Relaxed structures: P-3m1 CaI2(0001) on I4/m Ga2Te5(101)

7 cells of CaI2(0001) on 3 of Ga2Te5(101), with [1-100] along [010]; the film is strained by +3.5% and +1.1% in the plane and −2.3% along its normal. The learned potential PET-MAD placed the film on the substrate, for up to three pairs of terminations. DFT then relaxed up to 6 Å on each side of the interface, with the rest of the substrate held and the rest of the film rigid, and the same atoms of each slab alone.

The interface (21 Ca, 30 Ga, 42 I and 75 Te atoms), relaxed in r2SCAN+rVV10:
168
Lattice="-4.8492 6.383 0 -10.1782 -12.766 0 0 0 60.48" pbc="T T F"
Te -13.353 -8.279 7.736
Te -6.728 -8.279 7.736
Te -4.951 -1.896 7.736
Te -10.257 -10.968 8.733
Te -8.481 -4.585 8.733
Te -6.705 1.798 8.733
Ga -12.717 -3.626 9.174
Ga -6.092 -3.626 9.174
Ga -4.316 2.756 9.174
Te -11.17 -8.199 9.535
Te -9.393 -1.816 9.535
Te -2.768 -1.816 9.535
Te -11.7 -5.432 10.764
Te -5.074 -5.432 10.764
Te -3.298 0.951 10.764
Ga -14.313 -5.763 10.992
Ga -7.688 -5.763 10.992
Ga -5.911 0.62 10.992
Te -8.493 -8.209 11.403
Te -6.717 -1.825 11.403
Te -4.94 4.558 11.403
Te -10.42 -11.085 13.234
Te -8.644 -4.702 13.234
Te -6.867 1.681 13.234
Ga -9.459 -7.186 13.65
Ga -7.682 -0.803 13.65
Ga -1.057 -0.803 13.65
Te -12.07 -7.457 13.988
Te -10.293 -1.074 13.988
Te -3.668 -1.074 13.988
Te -12.771 -4.669 14.953
Te -6.146 -4.669 14.953
Te -4.369 1.714 14.953
Te -8.624 -8.264 15.919
Te -6.847 -1.881 15.919
Te -5.071 4.502 15.919
Ga -11.235 -8.535 16.257
Ga -9.459 -2.152 16.257
Ga -2.833 -2.152 16.257
Te -10.273 -4.636 16.673
Te -8.497 1.747 16.673
Te -1.871 1.747 16.673
Te -12.196 -7.401 18.446
Te -10.42 -1.018 18.446
Te -3.795 -1.018 18.446
Ga -11.235 -3.502 18.863
Ga -4.609 -3.502 18.863
Ga -2.833 2.881 18.863
Te -8.997 -10.156 19.2
Te -7.221 -3.773 19.2
Te -5.444 2.61 19.2
Te -9.698 -7.368 20.166
Te -7.922 -0.985 20.166
Te -1.297 -0.985 20.166
Te -10.4 -4.58 21.132
Te -3.774 -4.58 21.132
Te -1.998 1.803 21.132
Ga -13.011 -4.851 21.469
Ga -6.386 -4.851 21.469
Ga -4.609 1.532 21.469
Te -13.826 -7.335 21.886
Te -7.2 -7.335 21.886
Te -5.424 -0.952 21.886
Te -9.123 -10.1 23.659
Te -7.347 -3.717 23.659
Te -5.571 2.666 23.659
Ga -14.787 -6.201 24.075
Ga -8.162 -6.201 24.075
Ga -6.386 0.182 24.075
Te -10.773 -6.472 24.413
Te -8.997 -0.089 24.413
Te -2.371 -0.089 24.413
Te -11.475 -3.684 25.379
Te -4.849 -3.684 25.379
Te -3.073 2.699 25.379
Te -13.953 -7.279 26.344
Te -7.327 -7.279 26.344
Te -5.551 -0.896 26.344
Ga -9.938 -7.55 26.682
Ga -8.162 -1.167 26.682
Ga -1.536 -1.167 26.682
Te -10.753 -10.034 27.098
Te -8.977 -3.651 27.098
Te -7.2 2.732 27.098
Te -10.906 -6.508 28.913
Te -9.188 -0.119 28.882
Te -2.547 -0.107 28.888
Ga -11.696 -8.953 29.341
Ga -3.308 -2.557 29.332
Ga -9.912 -2.579 29.351
Te -5.929 -2.89 29.539
Te -4.143 3.5 29.523
Te -7.687 -9.31 29.554
Te -14.879 -6.502 30.792
Te -8.231 -6.544 30.809
Te -6.496 -0.092 30.765
Ga -4.915 -4.685 31.127
Ga -3.144 1.712 31.125
Ga -11.515 -4.705 31.16
Te -10.938 -10.119 31.624
Te -9.132 -3.756 31.627
Te -7.385 2.659 31.61
Te -12.67 -6.487 32.526
Te -5.982 -6.504 32.511
Te -4.318 -0.022 32.526
I -7.526 0.319 35.618
I -3.943 3.042 35.638
I -9.965 -11.502 35.686
I -10.454 -6.974 35.674
I -6.964 -4.162 35.68
I -11.177 -2.488 35.663
I -3.287 -1.557 35.774
Ca -13.144 -7.259 37.327
Ca -5.328 -6.348 37.299
Ca -8.921 -9.103 37.426
Ca -9.537 -4.529 37.43
Ca -5.953 -1.791 37.428
Ca -2.344 0.943 37.435
Ca -6.539 2.727 37.425
I -11.56 -9.348 39.115
I -7.899 -6.646 39.104
I -12.171 -4.854 39.115
I -4.346 -3.954 39.1
I -8.596 -2.041 39.106
I -5.546 5.2 39.114
I -4.955 0.637 39.154
I -9.938 -11.469 42.54
I -10.562 -6.91 42.54
I -6.962 -4.174 42.54
I -11.187 -2.35 42.54
I -3.361 -1.438 42.54
I -7.586 0.385 42.54
I -3.985 3.121 42.54
Ca -8.95 -9.03 44.276
Ca -13.175 -7.206 44.276
Ca -5.349 -6.294 44.276
Ca -9.574 -4.47 44.276
Ca -5.973 -1.735 44.276
Ca -2.373 1.001 44.276
Ca -6.598 2.825 44.276
I -11.564 -9.326 46.011
I -7.964 -6.59 46.011
I -12.189 -4.766 46.011
I -4.363 -3.854 46.011
I -8.588 -2.031 46.011
I -4.987 0.705 46.011
I -5.611 5.264 46.011
I -10.001 -11.37 49.371
I -10.625 -6.81 49.371
I -7.025 -4.075 49.371
I -11.249 -2.251 49.371
I -3.424 -1.339 49.371
I -7.649 0.485 49.371
I -4.048 3.22 49.371
Ca -9.014 -8.929 51.1
Ca -13.239 -7.105 51.1
Ca -5.414 -6.193 51.1
Ca -9.639 -4.37 51.1
Ca -6.038 -1.634 51.1
Ca -2.437 1.101 51.1
Ca -6.662 2.925 51.1
I -11.632 -9.223 52.825
I -8.031 -6.488 52.825
I -12.256 -4.664 52.825
I -4.431 -3.752 52.825
I -8.656 -1.928 52.825
I -0.83 -1.017 52.825
I -5.055 0.807 52.825

The strained slab of P-3m1 CaI2(0001) alone (21 Ca and 42 I atoms), relaxed in r2SCAN+rVV10:
63
Lattice="-4.8492 6.383 0 -10.1782 -12.766 0 0 0 30.24" pbc="T T F"
I -9.9 -11.532 6.583
I -10.528 -6.97 6.582
I -6.927 -4.231 6.582
I -11.154 -2.413 6.58
I -3.328 -1.5 6.581
I -7.551 0.325 6.577
I -3.949 3.055 6.582
Ca -8.916 -9.088 8.301
Ca -13.14 -7.268 8.303
Ca -5.317 -6.353 8.3
Ca -9.542 -4.527 8.301
Ca -5.943 -1.79 8.301
Ca -2.338 0.938 8.303
Ca -6.565 2.764 8.3
I -11.53 -9.384 10.031
I -7.934 -6.644 10.03
I -12.159 -4.823 10.029
I -4.333 -3.906 10.027
I -8.556 -2.085 10.03
I -4.954 0.651 10.029
I -5.578 5.205 10.03
I -9.965 -11.448 13.378
I -10.589 -6.888 13.378
I -6.988 -4.153 13.378
I -11.213 -2.329 13.378
I -3.388 -1.417 13.378
I -7.613 0.407 13.378
I -4.012 3.142 13.378
Ca -8.977 -9.008 15.114
Ca -13.202 -7.185 15.114
Ca -5.376 -6.273 15.114
Ca -9.601 -4.449 15.114
Ca -6 -1.714 15.114
Ca -2.399 1.022 15.114
Ca -6.624 2.846 15.114
I -11.591 -9.304 16.849
I -7.99 -6.569 16.849
I -12.215 -4.745 16.849
I -4.389 -3.833 16.849
I -8.614 -2.009 16.849
I -5.014 0.726 16.849
I -5.638 5.285 16.849
I -10.028 -11.348 20.209
I -10.652 -6.789 20.209
I -7.051 -4.053 20.209
I -11.276 -2.23 20.209
I -3.45 -1.318 20.209
I -7.675 0.506 20.209
I -4.075 3.241 20.209
Ca -9.041 -8.908 21.938
Ca -13.266 -7.084 21.938
Ca -5.44 -6.172 21.938
Ca -9.665 -4.348 21.938
Ca -6.064 -1.613 21.938
Ca -2.464 1.123 21.938
Ca -6.689 2.946 21.938
I -11.659 -9.202 23.663
I -8.058 -6.467 23.663
I -12.283 -4.643 23.663
I -4.457 -3.731 23.663
I -8.682 -1.907 23.663
I -0.857 -0.996 23.663
I -5.082 0.828 23.663
